Relaxed structures: I41md NbP(101) on Cmcm BaPd(010)

3 cells of NbP(101) on 3 of BaPd(010), with [11-1] along [10-1]; the film is strained by +3.3% and −0.9% in the plane and −0.7% along its normal. The learned potential PET-MAD placed the film on the substrate, for up to three pairs of terminations. DFT then relaxed up to 6 Å on each side of the interface, with the rest of the substrate held and the rest of the film rigid, and the same atoms of each slab alone.

The interface (12 Ba, 24 Nb, 24 P and 12 Pd atoms), relaxed in r2SCAN+rVV10:
72
Lattice="4.3947 4.611 0 -8.7894 4.611 0 0 0 35.84" pbc="T T F"
Ba -2.197 1.16 6.567
Ba -6.592 5.771 6.567
Ba -2.197 5.771 6.567
Pd -4.398 3.467 7.547
Pd -0.003 3.467 7.547
Pd -4.398 8.078 7.547
Pd 0.003 1.16 9.048
Pd -4.391 5.771 9.048
Pd 0.003 5.771 9.048
Ba -6.594 3.462 9.886
Ba -2.2 3.462 9.886
Ba 2.195 3.462 9.886
Ba -0.065 5.787 12.236
Ba 0.075 1.103 12.399
Ba -4.45 5.731 12.478
Pd -2.206 3.424 13.297
Pd 2.169 2.659 13.795
Pd -6.564 4.148 13.833
Pd 2.156 5.359 14.018
Pd -2.206 6.057 14.184
Ba -0.091 3.713 15.728
Ba -4.305 2.937 15.844
Ba -4.486 8.197 16.009
Pd -6.513 5.729 16.137
P 0.659 1.544 17.895
P -2.16 3.045 17.937
P -5.308 4.744 17.927
P 2.219 4.447 18.605
P -0.711 5.955 18.64
P -3.631 7.486 18.842
Nb -3.074 5.084 19.165
Nb -0.085 3.577 19.268
Nb -6.009 6.675 19.264
Nb -2.969 1.861 19.947
Nb -0.037 0.322 19.96
Nb -5.875 3.39 19.957
P 1.102 2.329 21.097
P -1.85 3.89 21.071
P -4.751 5.421 21.075
P 2.661 5.266 21.856
P -0.262 6.803 21.872
P -3.18 8.348 21.869
Nb 0.301 4.366 22.368
Nb -2.62 5.915 22.367
Nb -5.547 7.452 22.374
Nb 0.406 1.14 23.194
Nb -2.523 2.677 23.194
Nb -5.453 4.214 23.194
P 1.552 3.19 24.242
P -1.378 4.727 24.242
P -4.308 6.264 24.242
P -1.256 1.546 25.07
P -4.185 3.083 25.07
P -7.115 4.62 25.07
Nb 0.782 5.255 25.509
Nb -2.148 6.792 25.509
Nb -5.078 8.329 25.509
Nb 0.867 1.994 26.425
Nb -2.063 3.531 26.425
Nb -4.993 5.068 26.425
P 2.037 4.085 27.306
P -0.893 5.622 27.306
P -3.823 7.159 27.306
P -0.827 2.344 28.425
P -3.757 3.881 28.425
P -6.687 5.418 28.425
Nb 4.112 4.456 28.635
Nb 1.182 5.993 28.635
Nb -1.748 7.53 28.635
Nb 1.416 3.056 29.341
Nb -1.514 4.593 29.341
Nb -4.444 6.13 29.341

The strained slab of I41md NbP(101) alone (24 Nb and 24 P atoms), relaxed in r2SCAN+rVV10:
48
Lattice="4.3947 4.611 0 -8.7894 4.611 0 0 0 25.6" pbc="T T F"
P 0.62 1.443 7.127
P -2.31 2.98 7.127
P -5.24 4.517 7.127
P 2.187 4.365 7.92
P -0.742 5.902 7.919
P -3.672 7.439 7.919
Nb -0.169 3.486 8.335
Nb -3.099 5.023 8.335
Nb -6.029 6.56 8.335
Nb -0.07 0.241 9.108
Nb -3 1.778 9.108
Nb -5.93 3.315 9.108
P 1.077 2.303 10.227
P -1.853 3.84 10.227
P -4.783 5.377 10.227
P 2.652 5.235 11.061
P -0.277 6.772 11.061
P -3.207 8.309 11.061
Nb 0.289 4.334 11.539
Nb -2.64 5.871 11.539
Nb -5.57 7.408 11.539
Nb 0.389 1.102 12.363
Nb -2.541 2.639 12.363
Nb -5.471 4.176 12.363
P 1.534 3.151 13.411
P -1.396 4.688 13.411
P -4.325 6.225 13.411
P -1.273 1.507 14.239
P -4.203 3.044 14.239
P -7.133 4.581 14.239
Nb 0.764 5.217 14.678
Nb -2.166 6.754 14.678
Nb -5.095 8.291 14.678
Nb 0.849 1.956 15.594
Nb -2.081 3.493 15.594
Nb -5.01 5.03 15.594
P 2.019 4.047 16.475
P -0.911 5.584 16.475
P -3.841 7.121 16.475
P -0.845 2.306 17.594
P -3.775 3.843 17.594
P -6.705 5.38 17.594
Nb 4.094 4.418 17.803
Nb 1.164 5.955 17.803
Nb -1.766 7.492 17.803
Nb 1.398 3.018 18.509
Nb -1.532 4.555 18.509
Nb -4.462 6.092 18.509

The interface (12 Ba, 24 Nb, 24 P and 12 Pd atoms), relaxed in r2SCAN+rVV10:
72
Lattice="4.3947 4.611 0 -8.7894 4.611 0 0 0 38.4" pbc="T T F"
Ba -2.197 1.16 7.586
Ba -6.592 5.771 7.586
Ba -2.197 5.771 7.586
Pd -4.398 3.467 8.566
Pd -0.003 3.467 8.566
Pd -4.398 8.078 8.566
Pd 0.003 1.16 10.067
Pd -4.391 5.771 10.067
Pd 0.003 5.771 10.067
Ba -6.594 3.462 10.906
Ba -2.2 3.462 10.906
Ba 2.195 3.462 10.906
Ba -0.124 1.306 13.271
Ba -4.066 5.661 13.37
Ba -0.221 5.775 13.881
Pd -6.538 3.839 14.026
Pd -6.457 6.539 14.74
Pd 2.218 4.601 14.869
Pd -2.265 2.961 14.951
Ba -4.111 8.047 16.366
Pd -1.981 5.343 16.612
Ba -4.717 3.879 16.762
Ba 0.126 2.88 16.905
Pd 1.789 5.803 17.272
P 3.378 4.95 18.927
P 0.394 6.464 19.073
P -2.519 8 19.095
Nb -1.936 5.6 19.399
Nb -4.871 7.198 19.628
Nb 1.097 4.148 19.666
Nb -1.858 2.336 20.293
Nb -4.784 3.867 20.342
Nb -7.71 5.413 20.313
P -0.75 4.387 21.303
P -3.609 5.902 21.311
P 2.227 2.799 21.37
P -0.611 1.147 22.156
P -3.531 2.684 22.168
P -6.465 4.226 22.177
Nb 1.42 4.856 22.641
Nb -1.5 6.399 22.648
Nb -4.427 7.933 22.651
Nb 1.526 1.633 23.481
Nb -1.397 3.18 23.463
Nb -4.319 4.716 23.463
P 2.673 3.68 24.522
P -0.257 5.217 24.522
P -3.186 6.754 24.522
P -0.157 1.988 25.342
P -3.087 3.525 25.342
P -6.016 5.062 25.342
Nb 1.888 5.715 25.822
Nb -1.042 7.252 25.822
Nb -3.972 8.789 25.822
Nb 1.982 2.467 26.656
Nb -0.948 4.004 26.656
Nb -3.877 5.541 26.656
P 3.137 4.538 27.654
P 0.207 6.075 27.654
P -2.723 7.612 27.654
P 0.292 2.82 28.576
P -2.638 4.356 28.576
P -5.568 5.894 28.576
Nb -2.079 1.895 29.035
Nb -5.009 3.432 29.035
Nb -7.939 4.969 29.035
Nb 2.485 3.406 29.672
Nb -0.444 4.943 29.672
Nb -3.374 6.48 29.672
P -0.884 0.6 30.877
P -3.814 2.137 30.877
P -6.744 3.674 30.877

The strained slab of I41md NbP(101) alone (24 Nb and 24 P atoms), relaxed in r2SCAN+rVV10:
48
Lattice="4.3947 4.611 0 -8.7894 4.611 0 0 0 25.6" pbc="T T F"
P 3.339 4.907 6.906
P 0.41 6.444 6.906
P -2.52 7.981 6.907
Nb 1.04 4.102 7.387
Nb -1.89 5.639 7.387
Nb -4.82 7.176 7.387
Nb -1.855 2.311 8.136
Nb -4.784 3.848 8.136
Nb -7.714 5.385 8.136
P 2.234 2.826 9.148
P -0.696 4.363 9.148
P -3.626 5.9 9.148
P -0.596 1.146 9.996
P -3.525 2.683 9.996
P -6.455 4.22 9.996
Nb 1.44 4.858 10.468
Nb -1.49 6.395 10.468
Nb -4.42 7.932 10.468
Nb 1.546 1.639 11.288
Nb -1.384 3.176 11.288
Nb -4.314 4.713 11.288
P 2.686 3.68 12.344
P -0.244 5.217 12.344
P -3.174 6.754 12.344
P -0.145 1.988 13.164
P -3.074 3.525 13.164
P -6.004 5.062 13.164
Nb 1.9 5.715 13.645
Nb -1.03 7.253 13.645
Nb -3.96 8.789 13.645
Nb 1.995 2.467 14.479
Nb -0.935 4.004 14.479
Nb -3.865 5.541 14.479
P 3.149 4.539 15.476
P 0.219 6.076 15.476
P -2.711 7.612 15.476
P 0.304 2.82 16.399
P -2.626 4.357 16.399
P -5.556 5.894 16.399
Nb -2.067 1.895 16.858
Nb -4.996 3.432 16.858
Nb -7.926 4.969 16.858
Nb 2.498 3.406 17.494
Nb -0.432 4.943 17.494
Nb -3.362 6.48 17.494
P -0.872 0.6 18.699
P -3.802 2.137 18.699
P -6.732 3.674 18.699
